Relaxed structures: P63/mmc MoTe2(0001) on Pnnm RuP2(001)

6 cells of MoTe2(0001) on 2 of RuP2(001), with [1-100] along [010]; the film is strained by −4.0% and −4.1% in the plane and +3.4% along its normal. The learned potential PET-MAD placed the film on the substrate, for up to three pairs of terminations. DFT then relaxed up to 6 Å on each side of the interface, with the rest of the substrate held and the rest of the film rigid, and the same atoms of each slab alone.

The interface (24 Mo, 64 P, 32 Ru and 48 Te atoms), relaxed in r2SCAN+rVV10:
168
Lattice="0 5.8914 0 -10.2093 0 0 0 0 64" pbc="T T F"
P -6.881 0.757 7.212
P -1.776 0.757 7.212
Ru -7.658 2.946 7.226
Ru -2.553 2.946 7.226
P -8.435 5.131 7.205
P -3.331 5.131 7.205
P -9.377 2.203 8.491
P -4.273 2.203 8.491
P -5.932 3.684 8.49
P -0.827 3.684 8.49
Ru -10.205 5.889 8.552
Ru -5.1 5.889 8.552
P -6.835 0.748 9.956
P -1.73 0.748 9.956
Ru -7.656 2.946 9.974
Ru -2.552 2.946 9.974
P -8.476 5.144 9.955
P -3.372 5.144 9.955
Ru -10.206 0 11.381
Ru -5.102 0 11.381
P -9.381 2.209 11.393
P -4.276 2.209 11.393
P -5.933 3.681 11.392
P -0.828 3.681 11.392
P -6.829 0.744 12.827
P -1.724 0.744 12.827
Ru -7.657 2.946 12.827
Ru -2.552 2.946 12.827
P -8.485 5.147 12.827
P -3.38 5.147 12.827
Ru -5.105 0 14.271
Ru 0 0 14.271
P -9.381 2.201 14.271
P -4.277 2.201 14.271
P -5.933 3.69 14.271
P -0.828 3.69 14.271
P -6.829 0.744 15.716
P -1.724 0.744 15.716
Ru -7.657 2.946 15.716
Ru -2.552 2.946 15.716
P -8.485 5.147 15.716
P -3.38 5.147 15.716
Ru -5.105 0 17.16
Ru 0 0 17.16
P -9.381 2.201 17.16
P -4.277 2.201 17.16
P -5.933 3.69 17.16
P -0.828 3.69 17.16
P -6.829 0.744 18.605
P -1.724 0.744 18.605
Ru -7.657 2.946 18.605
Ru -2.552 2.946 18.605
P -8.485 5.147 18.605
P -3.38 5.147 18.605
Ru -5.105 0 20.049
Ru 0 0 20.049
P -9.381 2.201 20.049
P -4.277 2.201 20.049
P -5.933 3.69 20.049
P -0.828 3.69 20.049
P -6.829 0.744 21.494
P -1.724 0.744 21.494
Ru -7.657 2.946 21.494
Ru -2.552 2.946 21.494
P -8.485 5.147 21.494
P -3.38 5.147 21.494
Ru -5.105 0 22.938
Ru 0 0 22.938
P -9.381 2.201 22.938
P -4.277 2.201 22.938
P -5.933 3.69 22.938
P -0.828 3.69 22.938
P -6.825 0.743 24.39
P -1.721 0.745 24.395
Ru -7.658 2.946 24.371
Ru -2.552 2.946 24.4
P -8.492 5.147 24.392
P -3.381 5.147 24.392
Ru -0.007 0.004 25.819
P -9.387 2.198 25.808
P -4.276 2.195 25.816
P -5.925 3.694 25.804
P -0.828 3.699 25.827
Ru -5.095 5.887 25.816
Ru -7.652 2.945 27.211
P -6.812 0.725 27.336
Ru -2.558 2.948 27.293
P -8.501 5.151 27.334
P -1.701 0.749 27.366
P -3.406 5.153 27.35
P -9.34 2.214 28.617
P -4.327 2.175 28.599
P -5.976 3.667 28.64
P -0.776 3.731 28.611
Ru -10.178 0.009 28.698
Ru -5.13 5.886 28.703
Te -7.65 2.815 31.105
Te -2.526 5.789 31.102
Te -9.389 5.779 31.23
Te -0.858 2.837 31.322
Te -4.216 2.854 31.325
Te -5.917 5.827 31.252
Mo -7.642 4.728 33.019
Mo -2.554 1.767 33.092
Mo -9.288 1.857 33.072
Mo -5.979 1.905 33.068
Mo -4.173 4.846 33.091
Mo -0.905 4.846 33.08
Te -7.644 2.848 34.948
Te -4.243 2.841 34.917
Te -0.831 2.824 34.896
Te -9.334 5.76 34.886
Te -5.955 5.78 34.88
Te -2.537 5.774 35.009
Te -9.319 1.867 38.481
Te -5.916 1.867 38.481
Te -2.513 1.867 38.481
Te -7.617 4.813 38.481
Te -4.214 4.813 38.481
Te -0.811 4.813 38.481
Mo -7.617 2.849 40.33
Mo -4.214 2.849 40.33
Mo -0.811 2.849 40.33
Mo -9.318 5.795 40.33
Mo -5.915 5.795 40.33
Mo -2.512 5.795 40.33
Te -9.318 1.868 42.181
Te -5.915 1.868 42.181
Te -2.512 1.868 42.181
Te -7.616 4.814 42.181
Te -4.213 4.814 42.181
Te -0.81 4.814 42.181
Te -7.617 2.849 45.841
Te -4.214 2.849 45.841
Te -0.811 2.849 45.841
Te -9.319 5.795 45.841
Te -5.916 5.795 45.841
Te -2.513 5.795 45.841
Mo -9.319 1.868 47.69
Mo -5.916 1.868 47.69
Mo -2.513 1.868 47.69
Mo -7.617 4.814 47.69
Mo -4.214 4.814 47.69
Mo -0.811 4.814 47.69
Te -7.617 2.85 49.541
Te -4.214 2.85 49.541
Te -0.811 2.85 49.541
Te -9.319 5.796 49.541
Te -5.915 5.796 49.541
Te -2.512 5.796 49.541
Te -9.323 1.867 53.094
Te -5.92 1.867 53.094
Te -2.517 1.867 53.094
Te -7.622 4.812 53.094
Te -4.219 4.812 53.094
Te -0.816 4.812 53.094
Mo -7.622 2.849 54.944
Mo -4.219 2.849 54.944
Mo -0.816 2.849 54.944
Mo -9.324 5.795 54.944
Mo -5.921 5.795 54.944
Mo -2.518 5.795 54.944
Te -9.321 1.868 56.787
Te -5.918 1.868 56.787
Te -2.515 1.868 56.787
Te -7.62 4.813 56.787
Te -4.217 4.813 56.787
Te -0.814 4.813 56.787

The strained slab of P63/mmc MoTe2(0001) alone (24 Mo and 48 Te atoms), relaxed in r2SCAN+rVV10:
72
Lattice="0 5.8914 0 -10.2093 0 0 0 0 40.32" pbc="T T F"
Te -7.574 2.869 7.38
Te -4.17 2.869 7.379
Te -0.768 2.869 7.38
Te -9.276 5.815 7.379
Te -5.873 5.815 7.379
Te -2.469 5.816 7.378
Mo -9.277 1.887 9.224
Mo -5.873 1.887 9.224
Mo -2.471 1.886 9.224
Mo -7.575 4.832 9.224
Mo -4.172 4.832 9.224
Mo -0.769 4.832 9.223
Te -7.575 2.867 11.076
Te -4.171 2.867 11.075
Te -0.769 2.867 11.075
Te -9.277 5.813 11.074
Te -5.873 5.812 11.075
Te -2.47 5.812 11.075
Te -9.282 1.889 14.635
Te -5.879 1.889 14.635
Te -2.476 1.889 14.635
Te -7.58 4.835 14.635
Te -4.177 4.835 14.635
Te -0.774 4.835 14.635
Mo -7.58 2.871 16.485
Mo -4.177 2.871 16.485
Mo -0.774 2.871 16.485
Mo -9.282 5.816 16.485
Mo -5.879 5.816 16.485
Mo -2.476 5.816 16.485
Te -9.281 1.89 18.335
Te -5.878 1.89 18.335
Te -2.475 1.89 18.335
Te -7.58 4.835 18.335
Te -4.177 4.835 18.335
Te -0.773 4.835 18.335
Te -7.581 2.871 21.995
Te -4.178 2.871 21.995
Te -0.775 2.871 21.995
Te -9.282 5.816 21.995
Te -5.879 5.816 21.995
Te -2.476 5.816 21.995
Mo -9.282 1.89 23.845
Mo -5.879 1.89 23.845
Mo -2.476 1.89 23.845
Mo -7.581 4.835 23.845
Mo -4.178 4.835 23.845
Mo -0.774 4.835 23.845
Te -7.58 2.872 25.695
Te -4.177 2.872 25.695
Te -0.774 2.872 25.695
Te -9.282 5.818 25.695
Te -5.879 5.818 25.695
Te -2.476 5.818 25.695
Te -9.287 1.889 29.248
Te -5.884 1.889 29.248
Te -2.481 1.889 29.248
Te -7.585 4.834 29.248
Te -4.182 4.834 29.248
Te -0.779 4.834 29.248
Mo -7.586 2.871 31.098
Mo -4.183 2.871 31.098
Mo -0.78 2.871 31.098
Mo -9.287 5.817 31.098
Mo -5.884 5.817 31.098
Mo -2.481 5.817 31.098
Te -9.285 1.89 32.942
Te -5.882 1.89 32.942
Te -2.478 1.89 32.942
Te -7.583 4.835 32.942
Te -4.18 4.835 32.942
Te -0.777 4.835 32.942
